Crystal record: AgCd2GaTe4 (I-42m)

The starting structure is a guess, made by putting other elements into another crystal's structure, and relaxing or resizing it with learned potentials.

We optimised the atoms and lattice with plane-wave PBEsol in VASP, keeping the symmetry. We then ran the hybrid HSE06 (VASP) and r2SCAN (GPAW) on the result. For comparison we relaxed it with the machine-learned potential MACE-MPA-0.

Computing times, on virtual CPUs of a shared Intel Xeon server
Method | k-points | One run
PBEsol (VASP) | 8×8×8 | not given
r2SCAN (GPAW) | 8×8×8 | 5.4 min on 8 CPUs
RS-DDH (VASP) | 4×4×4 | not given
HSE06 (VASP) | 4×4×4 | not given
MACE-MPA-0 | n/a | under 1 s on 1 CPU
One run is the wall time to compute the 8-atom cell from scratch, at fixed geometry with those k-points, plus any analysis of its bands, orbitals and charges, which differs between methods. One run of RS-DDH (VASP) leaves out the run for its permittivity.

Spin-orbit coupling is left out of the properties listed below, though the crystal holds Te.

Tetragonal, I-42m (No. 121), with a = 6.382 Å, c = 12.578 Å
Ga 2b (0, 0, 1/2)
Ag 2a (0, 0, 0)
Cd 4d (0, 1/2, 1/4)
Te 8i (0.258, 0.258, 0.1176)

Cd has 4 Te at 2.81 Å; Ga has 4 Te at 2.64 Å; Ag has 4 Te at 2.76 Å.

At 0 K, MACE-MPA-0 finds no imaginary vibration in a supercell of 64 atoms.

Property | Method and value
Band gap (eV) | PBEsol gives 0.44, HSE06 gives 1.40, r2SCAN gives 0.97
Formation energy (eV/atom) | PBEsol gives −0.297, MACE-MPA-0 gives −0.402
Volume per atom (Å³) | PBEsol gives 32.02, MACE-MPA-0 gives 34.32
Bulk modulus (GPa) | MACE-MPA-0 gives 34
Harmonic-mean electron mass (m_e) | PBEsol gives 0.046, r2SCAN gives 0.087
Harmonic-mean hole mass (m_e) | PBEsol gives 0.13, r2SCAN gives 0.22

In PBEsol the gap is direct; the valence edge is mainly Te p; the conduction edge is mainly Te s, Cd s and Ga s.